Relaxed structures from a DFT study of an adatom of Ag on free-standing monolayer h-BN

They can include metastable forms and reference structures, such as a clean host or a free molecule. Learned potentials proposed many of the starting structures, and made any amorphous part.

A slab (AgB81N81, charge -1), relaxed in HSE06:
163
Lattice="22.4557 0 0 -11.2278 19.4472 0 0 0 16" pbc="T T F"
B 0 0 6.208
B 2.489 -0.001 6.216
B 19.967 -0.001 6.213
N 0 1.442 6.169
N 2.495 1.44 6.213
N 19.961 1.44 6.209
B -1.243 2.155 6.216
B 1.244 2.156 6.217
B 3.736 2.157 6.249
B 18.72 2.157 6.247
N -1.247 3.601 6.234
N 1.248 3.601 6.236
B 11.228 15.133 6.244
N -8.732 16.566 6.229
N 8.733 16.566 6.229
N 11.228 16.566 6.209
B -9.983 17.292 6.213
B -7.489 17.289 6.247
B 7.49 17.289 6.247
B 9.983 17.292 6.212
N -9.979 18.726 6.171
N -7.485 18.726 6.231
N 7.486 18.726 6.23
N 9.979 18.726 6.167
B 4.985 -0.001 6.258
B 7.482 -0.001 6.288
B 9.98 -0.001 6.304
B 12.477 -0.001 6.305
B 14.974 -0.001 6.289
B 17.471 -0.001 6.258
N 4.99 1.44 6.258
N 7.485 1.44 6.287
N 9.98 1.44 6.303
N 12.476 1.44 6.304
N 14.971 1.44 6.288
N 17.466 1.44 6.256
B 6.233 2.158 6.278
B 8.731 2.159 6.298
B 11.228 2.159 6.307
B 13.726 2.159 6.3
B 16.223 2.158 6.279
N 3.742 3.601 6.259
N 6.237 3.601 6.281
N 8.733 3.601 6.298
N 11.228 3.601 6.307
N 13.724 3.601 6.302
N 16.219 3.601 6.283
N 18.714 3.601 6.258
B -2.491 4.317 6.261
B 0 4.316 6.253
B 2.491 4.317 6.261
B 4.986 4.318 6.277
B 7.483 4.32 6.293
B 9.98 4.32 6.304
B 12.477 4.32 6.307
B 14.974 4.32 6.297
B 17.47 4.318 6.279
N -2.494 5.762 6.276
N 0 5.762 6.271
N 2.495 5.762 6.275
N 4.99 5.762 6.283
N 7.485 5.762 6.293
N 9.98 5.762 6.303
N 12.476 5.762 6.307
N 14.971 5.762 6.301
N 17.467 5.762 6.288
B -3.74 6.48 6.29
B -1.246 6.479 6.283
B 1.247 6.479 6.282
B 3.74 6.48 6.286
B 6.236 6.481 6.291
B 8.732 6.482 6.299
B 11.228 6.482 6.306
B 13.725 6.482 6.306
B 16.221 6.481 6.299
N -3.742 7.923 6.298
N -1.247 7.923 6.294
N 1.248 7.923 6.293
N 3.742 7.923 6.292
N 6.237 7.923 6.292
N 8.733 7.923 6.296
N 11.228 7.923 6.302
N 13.724 7.923 6.304
N 16.219 7.923 6.302
B -4.989 8.642 6.303
B -2.494 8.642 6.301
B 0 8.642 6.299
B 2.494 8.642 6.297
B 4.989 8.643 6.294
B 7.484 8.644 6.294
B 9.98 8.644 6.298
B 12.476 8.644 6.302
B 14.972 8.644 6.304
N -4.989 10.084 6.304
N -2.495 10.084 6.306
N 0 10.084 6.305
N 2.495 10.084 6.301
N 4.99 10.084 6.295
N 7.485 10.084 6.291
N 9.98 10.084 6.29
N 12.476 10.084 6.294
N 14.971 10.084 6.299
B -6.237 10.805 6.301
B -3.742 10.804 6.306
B -1.247 10.803 6.308
B 1.248 10.803 6.306
B 3.742 10.804 6.3
B 6.238 10.805 6.293
B 8.733 10.806 6.288
B 11.228 10.807 6.289
B 13.723 10.806 6.294
N -6.237 12.245 6.294
N -3.742 12.244 6.305
N -1.247 12.244 6.31
N 1.248 12.244 6.308
N 3.742 12.244 6.299
N 6.237 12.245 6.288
N 8.733 12.245 6.279
N 11.228 12.245 6.276
N 13.723 12.245 6.282
B -7.486 12.968 6.284
B -4.99 12.966 6.298
B -2.495 12.965 6.308
B 0 12.965 6.311
B 2.496 12.965 6.305
B 4.991 12.966 6.294
B 7.486 12.968 6.281
B 9.981 12.97 6.271
B 12.475 12.97 6.273
N -7.485 14.406 6.27
N -4.989 14.405 6.291
N -2.495 14.405 6.305
N 0 14.405 6.31
N 2.495 14.405 6.304
N 4.99 14.405 6.289
N 7.485 14.405 6.269
N 9.98 14.406 6.252
N 12.476 14.406 6.253
B -8.734 15.131 6.255
B -6.239 15.128 6.277
B -3.744 15.126 6.298
B -1.248 15.125 6.309
B 1.248 15.125 6.308
B 3.744 15.126 6.296
B 6.24 15.128 6.277
B 8.735 15.131 6.255
N -6.237 16.566 6.265
N -3.742 16.566 6.292
N -1.247 16.565 6.306
N 1.248 16.565 6.306
N 3.743 16.565 6.292
N 6.238 16.566 6.265
B -4.993 17.287 6.279
B -2.496 17.286 6.3
B 0 17.286 6.308
B 2.497 17.286 6.301
B 4.994 17.287 6.279
N -4.99 18.726 6.273
N -2.495 18.726 6.298
N 0 18.726 6.306
N 2.495 18.726 6.298
N 4.991 18.726 6.273
Ag 22.403 0.039 9.833

A slab (AgB81N81, charge +1), relaxed in rev-vdW-DF2:
163
Lattice="22.5838 0 0 -11.2919 19.5581 0 0 0 16" pbc="T T F"
N -5.02 14.487 6.848
B -6.272 15.209 6.85
B -3.764 15.211 6.849
B 2.523 0.001 6.894
B 5.026 0.001 6.864
B 7.531 0.001 6.86
B 10.037 0.001 6.874
B 12.543 0.001 6.895
B 15.048 0.001 6.918
B 17.551 0.001 6.942
N 5.021 1.45 6.872
N 7.529 1.45 6.866
N 10.037 1.449 6.881
N 12.545 1.45 6.903
N 15.053 1.45 6.927
N 2.513 1.45 6.918
B 3.776 2.178 6.889
B 6.279 2.176 6.868
B 8.784 2.175 6.875
B 11.29 2.175 6.894
B 13.795 2.176 6.916
B 16.298 2.178 6.944
N -1.255 3.627 6.926
N 1.258 3.624 6.925
N 3.767 3.623 6.888
N 6.275 3.623 6.873
N 8.783 3.623 6.881
N 11.291 3.623 6.899
N 13.799 3.623 6.918
N 16.307 3.623 6.94
B 7.531 4.348 6.876
B 10.037 4.348 6.89
B 12.543 4.348 6.907
B -2.517 4.358 6.925
B 0.007 4.358 6.909
B 2.52 4.354 6.894
B 5.026 4.35 6.876
B 15.048 4.35 6.923
B 17.554 4.354 6.935
N -2.511 5.796 6.902
N 0.001 5.796 6.888
N 2.511 5.796 6.878
N 5.02 5.796 6.872
N 7.529 5.795 6.878
N 10.037 5.795 6.892
N 12.545 5.795 6.905
N 15.054 5.796 6.912
N 17.563 5.796 6.913
B -1.255 6.525 6.884
B 1.259 6.525 6.876
B 3.769 6.523 6.87
B 6.277 6.521 6.873
B 8.784 6.52 6.884
B 11.29 6.52 6.896
B 13.797 6.521 6.903
B 16.305 6.523 6.904
B 18.814 6.525 6.898
N -3.765 7.968 6.881
N -1.255 7.967 6.87
N 1.255 7.968 6.866
N 3.765 7.968 6.865
N 6.274 7.968 6.872
N 8.783 7.968 6.883
N 11.291 7.968 6.892
N 13.8 7.968 6.893
N 16.309 7.968 6.889
B -5.022 8.694 6.878
B -2.511 8.695 6.869
B 0.001 8.695 6.863
B 2.512 8.694 6.862
B 5.021 8.693 6.867
B 7.529 8.692 6.877
B 10.037 8.691 6.886
B 12.545 8.692 6.889
B 15.053 8.693 6.885
N -5.02 10.141 6.865
N -2.51 10.14 6.86
N 0 10.14 6.858
N 2.51 10.141 6.86
N 5.019 10.141 6.868
N 7.528 10.14 6.878
N 10.037 10.14 6.884
N 12.546 10.14 6.881
N 15.055 10.141 6.873
B -6.275 10.865 6.864
B -3.765 10.866 6.858
B -1.255 10.866 6.857
B 1.255 10.866 6.859
B 3.765 10.865 6.864
B 6.274 10.863 6.874
B 8.782 10.861 6.882
B 11.291 10.861 6.882
B 13.8 10.863 6.873
N -6.274 12.314 6.856
N -3.765 12.314 6.852
N -1.255 12.314 6.855
N 1.255 12.314 6.861
N 3.764 12.314 6.869
N 6.273 12.313 6.879
N 8.782 12.312 6.887
N 11.291 12.312 6.882
N 13.801 12.313 6.867
B -7.528 13.035 6.859
B -5.019 13.038 6.851
B -2.51 13.039 6.852
B 0 13.039 6.859
B 2.509 13.038 6.867
B 5.018 13.035 6.878
B 7.527 13.032 6.888
B 10.037 13.03 6.89
B 12.547 13.032 6.875
N -7.529 14.486 6.857
N -2.51 14.488 6.852
N 0 14.488 6.863
N 2.51 14.487 6.874
N 5.019 14.486 6.888
N 7.528 14.485 6.901
N 10.037 14.484 6.906
N 12.546 14.485 6.88
B -1.255 15.212 6.858
B 1.254 15.211 6.871
B 3.762 15.21 6.885
B 6.271 15.205 6.901
B 8.781 15.198 6.915
B 11.293 15.198 6.902
B 13.803 15.204 6.869
N -8.783 16.659 6.874
N -6.274 16.661 6.851
N -3.765 16.661 6.851
N -1.255 16.661 6.863
N 1.255 16.661 6.879
N 3.764 16.661 6.895
N 6.273 16.659 6.915
N 8.782 16.657 6.946
N 11.292 16.657 6.929
B -10.031 17.372 6.899
B -7.523 17.382 6.862
B -5.016 17.385 6.851
B -2.509 17.385 6.858
B -0.001 17.385 6.874
B 2.506 17.385 6.892
B 5.013 17.382 6.91
B 7.521 17.372 6.931
N -10.033 18.831 6.908
N -7.527 18.835 6.871
N -5.018 18.835 6.856
N -2.509 18.834 6.863
N 0 18.834 6.881
N 2.508 18.835 6.902
N 5.017 18.835 6.925
N 7.523 18.831 6.944
N 0.004 1.451 7.021
N 17.562 1.45 6.967
N 20.071 1.451 7.039
B -1.255 2.199 6.966
B 1.278 2.187 6.953
B 18.796 2.187 6.988
N 18.817 3.624 6.957
B 10.037 17.358 6.967
N 10.038 18.829 7.028
B -11.27 19.545 6.956
B 8.76 19.545 6.976
Ag 21.358 0.726 9.152

A slab (AgB81N81, net moment 1 μB), relaxed in r2SCAN+rVV10:
163
Lattice="22.4948 0 0 -11.2474 19.4811 0 0 0 16" pbc="T T F"
N 0.001 1.45 6.649
B 1.252 2.165 6.647
N -1.249 3.615 6.646
N 1.252 3.615 6.641
N 3.752 3.615 6.649
B -0.005 4.34 6.644
B 2.508 4.34 6.645
N 0.001 5.781 6.644
N 2.502 5.781 6.645
B 0.001 0.005 6.665
B 2.502 0.005 6.666
B 5.001 0.007 6.678
B 7.5 0.008 6.689
B 10 0.008 6.697
B 12.499 0.008 6.698
B 14.998 0.008 6.694
B 17.498 0.008 6.686
B 19.997 0.007 6.674
N 2.502 1.45 6.651
N 5.001 1.451 6.67
N 7.5 1.451 6.685
N 10 1.451 6.695
N 12.499 1.451 6.697
N 14.998 1.451 6.693
N 17.498 1.451 6.682
N 19.997 1.451 6.666
B -1.249 2.171 6.654
B 3.752 2.171 6.657
B 6.251 2.172 6.676
B 8.75 2.172 6.69
B 11.249 2.172 6.696
B 13.749 2.172 6.695
B 16.248 2.172 6.687
B 18.747 2.172 6.673
N 6.251 3.615 6.673
N 8.75 3.615 6.688
N 11.249 3.615 6.695
N 13.749 3.615 6.694
N 16.248 3.615 6.686
N 18.747 3.615 6.67
B -2.5 4.338 6.66
B 5.003 4.338 6.663
B 7.501 4.337 6.681
B 10 4.337 6.692
B 12.499 4.337 6.695
B 14.998 4.337 6.69
B 17.497 4.337 6.679
N -2.498 5.78 6.662
N 5.001 5.78 6.664
N 7.5 5.78 6.681
N 10 5.78 6.691
N 12.499 5.78 6.694
N 14.998 5.78 6.69
N 17.498 5.78 6.679
B -3.748 6.502 6.674
B -1.25 6.503 6.658
B 1.252 6.503 6.65
B 3.753 6.503 6.659
B 6.251 6.502 6.675
B 8.75 6.502 6.687
B 11.249 6.501 6.693
B 13.749 6.501 6.693
B 16.248 6.502 6.686
N -3.748 7.945 6.678
N -1.248 7.945 6.666
N 1.252 7.944 6.661
N 3.751 7.945 6.666
N 6.251 7.945 6.678
N 8.75 7.944 6.688
N 11.249 7.944 6.694
N 13.749 7.944 6.694
N 16.248 7.944 6.688
B -4.997 8.666 6.685
B -2.498 8.666 6.676
B 0.002 8.666 6.668
B 2.502 8.666 6.668
B 5.001 8.666 6.675
B 7.501 8.666 6.685
B 10 8.666 6.692
B 12.499 8.666 6.695
B 14.998 8.666 6.692
N -4.997 10.109 6.689
N -2.498 10.109 6.682
N 0.002 10.109 6.677
N 2.501 10.109 6.676
N 5.001 10.109 6.681
N 7.5 10.109 6.688
N 10 10.109 6.693
N 12.499 10.109 6.695
N 14.998 10.109 6.694
B -6.247 10.83 6.693
B -3.748 10.831 6.688
B -1.248 10.831 6.683
B 1.252 10.831 6.68
B 3.751 10.831 6.682
B 6.251 10.831 6.686
B 8.75 10.83 6.691
B 11.249 10.83 6.695
B 13.749 10.83 6.695
N -6.247 12.273 6.695
N -3.747 12.274 6.692
N -1.248 12.273 6.689
N 1.252 12.273 6.687
N 3.751 12.273 6.687
N 6.251 12.273 6.69
N 8.75 12.273 6.692
N 11.249 12.273 6.694
N 13.749 12.273 6.695
B -7.496 12.995 6.695
B -4.997 12.995 6.694
B -2.498 12.995 6.693
B 0.002 12.995 6.691
B 2.501 12.995 6.69
B 5.001 12.995 6.69
B 7.5 12.995 6.692
B 10 12.995 6.693
B 12.499 12.995 6.694
N -7.496 14.438 6.693
N -4.997 14.438 6.695
N -2.498 14.438 6.696
N 0.002 14.438 6.695
N 2.501 14.438 6.694
N 5.001 14.438 6.693
N 7.5 14.438 6.692
N 10 14.438 6.691
N 12.499 14.438 6.692
B -8.746 15.159 6.691
B -6.247 15.159 6.693
B -3.747 15.159 6.696
B -1.248 15.16 6.697
B 1.252 15.16 6.696
B 3.751 15.16 6.695
B 6.25 15.159 6.692
B 8.75 15.159 6.69
B 11.249 15.159 6.69
N -8.746 16.602 6.685
N -6.247 16.602 6.69
N -3.747 16.603 6.695
N -1.248 16.603 6.698
N 1.252 16.603 6.698
N 3.751 16.603 6.696
N 6.251 16.603 6.692
N 8.75 16.602 6.687
N 11.249 16.602 6.684
B -9.996 17.323 6.68
B -7.496 17.323 6.684
B -4.997 17.324 6.691
B -2.498 17.324 6.696
B 0.002 17.324 6.699
B 2.501 17.324 6.698
B 5.001 17.324 6.693
B 7.5 17.324 6.687
B 9.999 17.323 6.682
N -9.996 18.767 6.67
N -7.496 18.767 6.676
N -4.997 18.767 6.686
N -2.498 18.767 6.695
N 0.002 18.767 6.699
N 2.501 18.767 6.698
N 5.001 18.767 6.692
N 7.5 18.767 6.683
N 9.999 18.767 6.673
Ag 1.212 3.641 9.359

A slab (AgB81N81, net moment 1 μB), relaxed in rev-vdW-DF2:
163
Lattice="22.5838 0 0 -11.2919 19.5581 0 0 0 16" pbc="T T F"
B 2.51 0 6.52
B 5.019 0 6.526
B 7.528 0 6.526
B 10.038 0 6.524
B 12.547 0 6.524
B 15.056 0 6.527
B 17.565 0 6.527
B 20.074 0 6.521
N 0 1.449 6.514
N 2.51 1.449 6.516
N 5.019 1.449 6.525
N 7.528 1.449 6.525
N 10.038 1.449 6.523
N 12.547 1.449 6.524
N 15.056 1.449 6.526
N 17.565 1.449 6.526
N 20.074 1.449 6.516
B 1.259 2.175 6.515
B 3.765 2.174 6.522
B 6.274 2.173 6.525
B 8.783 2.173 6.523
B 11.292 2.173 6.523
B 13.801 2.173 6.524
B 16.31 2.173 6.526
B 18.819 2.174 6.522
B 21.325 2.175 6.515
N -1.255 3.622 6.514
N 1.255 3.622 6.514
N 3.765 3.622 6.522
N 6.274 3.622 6.524
N 8.783 3.622 6.522
N 11.292 3.622 6.521
N 13.801 3.622 6.523
N 16.311 3.622 6.525
N 18.82 3.622 6.523
B -2.51 4.347 6.52
B 0 4.347 6.517
B 2.511 4.347 6.52
B 5.019 4.346 6.524
B 7.528 4.346 6.522
B 10.038 4.346 6.521
B 12.547 4.346 6.521
B 15.056 4.346 6.523
B 17.565 4.346 6.525
N -2.509 5.795 6.522
N 0 5.795 6.521
N 2.51 5.795 6.522
N 5.019 5.795 6.523
N 7.528 5.795 6.521
N 10.038 5.795 6.519
N 12.547 5.795 6.52
N 15.056 5.795 6.522
N 17.565 5.795 6.524
B -3.764 6.52 6.523
B -1.255 6.519 6.523
B 1.255 6.519 6.522
B 3.765 6.52 6.523
B 6.274 6.519 6.522
B 8.783 6.519 6.52
B 11.292 6.519 6.519
B 13.801 6.519 6.52
B 16.311 6.519 6.522
N -3.764 7.968 6.523
N -1.254 7.968 6.523
N 1.255 7.968 6.523
N 3.764 7.968 6.523
N 6.274 7.968 6.521
N 8.783 7.968 6.519
N 11.292 7.968 6.518
N 13.801 7.968 6.519
N 16.311 7.968 6.521
B -5.018 8.693 6.522
B -2.509 8.692 6.523
B 0 8.692 6.523
B 2.51 8.692 6.523
B 5.019 8.692 6.522
B 7.528 8.692 6.52
B 10.038 8.692 6.519
B 12.547 8.692 6.519
B 15.056 8.692 6.521
N -5.018 10.141 6.522
N -2.509 10.141 6.522
N 0 10.141 6.522
N 2.51 10.141 6.522
N 5.019 10.141 6.522
N 7.528 10.141 6.521
N 10.038 10.141 6.52
N 12.547 10.141 6.52
N 15.056 10.141 6.521
B -6.273 10.866 6.522
B -3.764 10.866 6.522
B -1.254 10.866 6.522
B 1.255 10.866 6.522
B 3.764 10.866 6.522
B 6.274 10.865 6.522
B 8.783 10.865 6.522
B 11.292 10.865 6.522
B 13.801 10.865 6.522
N -6.273 12.314 6.523
N -3.764 12.314 6.522
N -1.254 12.314 6.522
N 1.255 12.314 6.522
N 3.764 12.314 6.523
N 6.274 12.314 6.524
N 8.783 12.314 6.524
N 11.292 12.314 6.524
N 13.801 12.314 6.524
B -7.528 13.038 6.524
B -5.018 13.039 6.523
B -2.509 13.039 6.522
B 0 13.039 6.522
B 2.51 13.039 6.523
B 5.019 13.039 6.524
B 7.528 13.038 6.525
B 10.038 13.038 6.526
B 12.547 13.038 6.525
N -7.528 14.487 6.526
N -5.018 14.487 6.525
N -2.509 14.487 6.523
N 0 14.487 6.522
N 2.51 14.487 6.524
N 5.019 14.487 6.526
N 7.528 14.487 6.528
N 10.038 14.487 6.528
N 12.547 14.487 6.527
B -8.782 15.211 6.528
B -6.273 15.212 6.526
B -3.764 15.212 6.524
B -1.254 15.212 6.523
B 1.255 15.212 6.523
B 3.764 15.212 6.525
B 6.274 15.212 6.528
B 8.783 15.211 6.528
B 11.292 15.211 6.528
N -8.782 16.66 6.527
N -6.273 16.661 6.527
N -3.764 16.661 6.525
N -1.254 16.661 6.523
N 1.255 16.661 6.524
N 3.764 16.661 6.527
N 6.274 16.661 6.529
N 8.783 16.66 6.528
N 11.292 16.66 6.527
B -10.037 17.384 6.525
B -7.528 17.385 6.527
B -5.018 17.385 6.527
B -2.509 17.385 6.524
B 0 17.385 6.524
B 2.51 17.385 6.526
B 5.019 17.385 6.528
B 7.528 17.385 6.528
B 10.037 17.384 6.525
N -10.037 18.833 6.518
N -7.528 18.834 6.525
N -5.018 18.834 6.527
N -2.509 18.834 6.525
N 0 18.834 6.524
N 2.51 18.834 6.526
N 5.019 18.834 6.528
N 7.528 18.834 6.526
N 10.037 18.833 6.518
B 11.292 19.554 6.517
Ag -0.024 1.472 9.486

A slab (AgB81N81, charge -1), relaxed in r2SCAN+rVV10:
163
Lattice="22.4948 0 0 -11.2474 19.4811 0 0 0 16" pbc="T T F"
B 4.993 -0.002 6.614
B 7.495 -0.001 6.614
B 9.996 -0.001 6.611
B 12.498 -0.001 6.609
B 14.999 -0.001 6.609
B 17.502 -0.002 6.609
N 2.498 1.443 6.626
N 4.998 1.442 6.62
N 7.498 1.442 6.616
N 9.997 1.443 6.612
N 12.497 1.443 6.608
N 14.997 1.442 6.607
N 17.496 1.442 6.609
N 19.996 1.443 6.619
N 0 1.452 6.615
B -1.242 2.159 6.613
B 1.241 2.159 6.618
B 3.739 2.159 6.629
B 6.243 2.162 6.622
B 8.745 2.163 6.617
B 11.247 2.163 6.612
B 13.749 2.163 6.609
B 16.252 2.162 6.61
B 18.755 2.159 6.618
N -1.25 3.611 6.593
N 1.25 3.611 6.6
N 3.748 3.608 6.623
N 6.248 3.607 6.626
N 8.747 3.607 6.621
N 11.247 3.607 6.615
N 13.747 3.607 6.61
N 16.247 3.607 6.609
N 18.746 3.608 6.608
B -2.495 4.325 6.605
B 0 4.325 6.605
B 2.495 4.325 6.617
B 4.993 4.326 6.628
B 7.495 4.327 6.628
B 9.996 4.328 6.621
B 12.498 4.328 6.615
B 15 4.327 6.611
B 17.501 4.326 6.609
N -2.499 5.774 6.605
N 0 5.775 6.607
N 2.499 5.774 6.619
N 4.998 5.773 6.63
N 7.497 5.772 6.632
N 9.997 5.772 6.626
N 12.497 5.772 6.619
N 14.997 5.772 6.612
N 17.497 5.773 6.608
B -3.747 6.492 6.609
B -1.249 6.492 6.609
B 1.248 6.492 6.617
B 3.746 6.492 6.629
B 6.246 6.492 6.635
B 8.746 6.493 6.633
B 11.247 6.494 6.626
B 13.748 6.493 6.619
B 16.249 6.492 6.612
N -3.749 7.938 6.611
N -1.25 7.939 6.612
N 1.249 7.939 6.621
N 3.748 7.938 6.632
N 6.248 7.937 6.638
N 8.747 7.937 6.638
N 11.247 7.937 6.632
N 13.747 7.937 6.623
N 16.247 7.937 6.615
B -4.998 8.658 6.615
B -2.499 8.658 6.613
B 0 8.658 6.619
B 2.498 8.658 6.629
B 4.997 8.658 6.638
B 7.497 8.659 6.642
B 9.997 8.66 6.639
B 12.497 8.66 6.631
B 14.997 8.659 6.621
N -4.998 10.102 6.616
N -2.499 10.102 6.615
N 0 10.103 6.62
N 2.499 10.102 6.63
N 4.998 10.102 6.64
N 7.498 10.102 6.644
N 9.997 10.102 6.643
N 12.497 10.102 6.635
N 14.997 10.102 6.624
B -6.248 10.824 6.622
B -3.749 10.823 6.617
B -1.25 10.823 6.618
B 1.249 10.823 6.626
B 3.748 10.823 6.636
B 6.248 10.824 6.643
B 8.748 10.826 6.645
B 11.247 10.827 6.642
B 13.747 10.826 6.631
N -6.248 12.266 6.622
N -3.749 12.266 6.616
N -1.25 12.266 6.617
N 1.249 12.266 6.624
N 3.748 12.266 6.634
N 6.247 12.266 6.641
N 8.747 12.267 6.644
N 11.247 12.267 6.643
N 13.747 12.267 6.632
B -7.499 12.991 6.626
B -4.999 12.989 6.619
B -2.5 12.988 6.617
B 0 12.988 6.62
B 2.499 12.988 6.628
B 4.999 12.989 6.636
B 7.498 12.991 6.642
B 9.998 12.994 6.645
B 12.497 12.994 6.639
N -7.497 14.43 6.621
N -4.998 14.43 6.616
N -2.499 14.43 6.614
N 0 14.43 6.617
N 2.498 14.43 6.623
N 4.997 14.43 6.629
N 7.496 14.43 6.633
N 9.997 14.431 6.64
N 12.497 14.431 6.635
B -8.749 15.158 6.624
B -6.25 15.154 6.617
B -3.75 15.153 6.614
B -1.25 15.152 6.615
B 1.25 15.152 6.619
B 3.75 15.153 6.624
B 6.25 15.154 6.628
B 8.749 15.158 6.632
B 11.247 15.163 6.643
N -8.746 16.593 6.608
N -6.247 16.594 6.611
N -3.748 16.594 6.612
N -1.249 16.594 6.612
N 1.249 16.594 6.614
N 3.747 16.594 6.617
N 6.246 16.594 6.617
N 8.745 16.593 6.612
N 11.247 16.596 6.637
B -9.999 17.327 6.626
B -7.502 17.319 6.611
B -5.002 17.317 6.612
B -2.501 17.316 6.612
B 0 17.316 6.612
B 2.5 17.316 6.614
B 5.001 17.317 6.615
B 7.502 17.319 6.614
B 9.998 17.327 6.627
N -9.99 18.755 6.621
N -7.496 18.758 6.602
N -4.998 18.759 6.611
N -2.499 18.759 6.611
N 0 18.759 6.609
N 2.499 18.759 6.609
N 4.997 18.759 6.609
N 7.495 18.758 6.6
N 9.99 18.755 6.62
B -8.757 19.477 6.62
B 8.757 19.477 6.617
B 0 0.001 6.829
Ag -0.002 0.007 9.407

A slab (AgB81N81, charge -1), relaxed in rev-vdW-DF2:
163
Lattice="22.5838 0 0 -11.2919 19.5581 0 0 0 16" pbc="T T F"
B 10.036 -0.001 6.525
B 12.548 -0.001 6.521
N 10.037 1.448 6.534
N 12.547 1.448 6.529
B 11.292 2.172 6.532
B 13.804 2.171 6.546
N 11.292 3.621 6.535
N 13.802 3.621 6.546
B 10.036 4.345 6.544
B 12.548 4.345 6.539
N 10.037 5.795 6.543
N 12.547 5.795 6.538
N 15.057 5.795 6.549
B 11.292 6.519 6.542
B 13.803 6.519 6.542
N -3.763 7.969 6.535
N -1.254 7.97 6.537
N 1.255 7.97 6.542
N 3.763 7.969 6.548
N 6.273 7.968 6.55
N 8.782 7.968 6.549
N 11.292 7.968 6.546
N 13.802 7.968 6.541
N 16.311 7.968 6.537
B -5.017 8.692 6.529
B -2.508 8.692 6.524
B 0 8.692 6.525
B 2.508 8.692 6.532
B 5.017 8.692 6.542
B 7.527 8.693 6.55
B 12.547 8.694 6.549
B 15.057 8.693 6.539
N -5.018 10.142 6.518
N -2.509 10.142 6.501
N 0 10.142 6.498
N 2.509 10.142 6.508
N 5.018 10.142 6.528
N 15.056 10.142 6.542
B -6.273 10.867 6.533
B -3.763 10.866 6.506
B -1.254 10.865 6.491
B 1.255 10.865 6.495
B 3.764 10.866 6.514
B 6.273 10.867 6.542
N -6.272 12.315 6.542
N -3.763 12.314 6.501
N -1.254 12.315 6.48
N 1.254 12.314 6.483
N 3.763 12.314 6.507
N 6.272 12.315 6.547
B -5.019 13.04 6.527
B -2.509 13.039 6.49
B 0 13.039 6.479
B 2.51 13.039 6.493
B 5.019 13.04 6.531
N -5.017 14.487 6.538
N -2.509 14.487 6.493
N 0 14.487 6.477
N 2.509 14.487 6.494
N 5.017 14.487 6.539
B -3.765 15.212 6.522
B -1.255 15.212 6.487
B 1.255 15.212 6.487
B 3.765 15.212 6.521
N -3.763 16.66 6.535
N -1.254 16.66 6.495
N 1.254 16.66 6.494
N 3.763 16.66 6.531
B -2.511 17.385 6.521
B 0 17.385 6.498
B 2.511 17.384 6.517
N -2.509 18.833 6.534
N 0 18.833 6.509
N 2.509 18.833 6.527
B 7.525 -0.002 6.568
B 15.059 -0.002 6.558
N 5.018 1.448 6.64
N 7.528 1.448 6.576
N 15.056 1.448 6.564
N 17.566 1.448 6.626
B 6.267 2.17 6.607
B 8.78 2.171 6.555
B 16.317 2.17 6.593
N -1.254 3.625 6.645
N 3.763 3.622 6.642
N 6.272 3.621 6.599
N 8.782 3.621 6.556
N 16.311 3.621 6.584
N 18.821 3.622 6.628
B -2.504 4.342 6.624
B 0 4.342 6.637
B 2.504 4.342 6.634
B 5.013 4.343 6.611
B 7.524 4.344 6.573
B 15.06 4.344 6.56
B 17.571 4.343 6.595
N -2.509 5.797 6.586
N 0 5.798 6.596
N 2.509 5.797 6.596
N 5.018 5.795 6.584
N 7.527 5.795 6.562
N 17.566 5.795 6.569
B -3.761 6.517 6.564
B -1.253 6.517 6.574
B 1.253 6.517 6.579
B 3.761 6.517 6.577
B 6.27 6.518 6.566
B 8.781 6.519 6.551
B 16.314 6.518 6.551
B 10.037 8.694 6.553
N 7.527 10.142 6.551
N 10.037 10.142 6.565
N 12.547 10.142 6.562
B 8.782 10.869 6.568
B 11.292 10.87 6.578
B 13.801 10.869 6.563
N 8.782 12.315 6.586
N 11.292 12.315 6.605
N 13.802 12.315 6.583
B -7.528 13.042 6.575
B 7.528 13.042 6.578
B 10.038 13.045 6.614
B 12.546 13.045 6.613
N -7.526 14.487 6.596
N 7.526 14.487 6.596
N 10.037 14.488 6.645
N 12.547 14.488 6.645
B -8.783 15.218 6.636
B -6.274 15.214 6.578
B 6.274 15.214 6.577
B 8.784 15.218 6.635
N -6.271 16.659 6.598
N 6.271 16.659 6.593
B -7.531 17.387 6.641
B -5.021 17.385 6.576
B 5.021 17.385 6.569
B 7.531 17.387 6.636
N -5.017 18.832 6.591
N 5.018 18.832 6.581
N 7.526 18.832 6.643
B -6.279 19.556 6.632
B 6.279 19.556 6.621
N 2.509 1.449 6.712
N 20.075 1.449 6.703
N 0 1.458 6.741
B -1.245 2.167 6.699
B 1.245 2.167 6.705
B 3.754 2.167 6.673
B 18.83 2.167 6.66
N 1.255 3.625 6.65
B 11.292 15.223 6.677
N -8.78 16.659 6.654
N 8.78 16.659 6.651
N 11.292 16.661 6.715
B -10.038 17.396 6.708
B 10.038 17.396 6.706
N -10.029 18.829 6.745
N -7.525 18.832 6.652
N 10.029 18.829 6.742
B -8.792 19.553 6.706
B 8.792 19.553 6.699
B 0 0 6.989
Ag -0.004 0.004 9.523
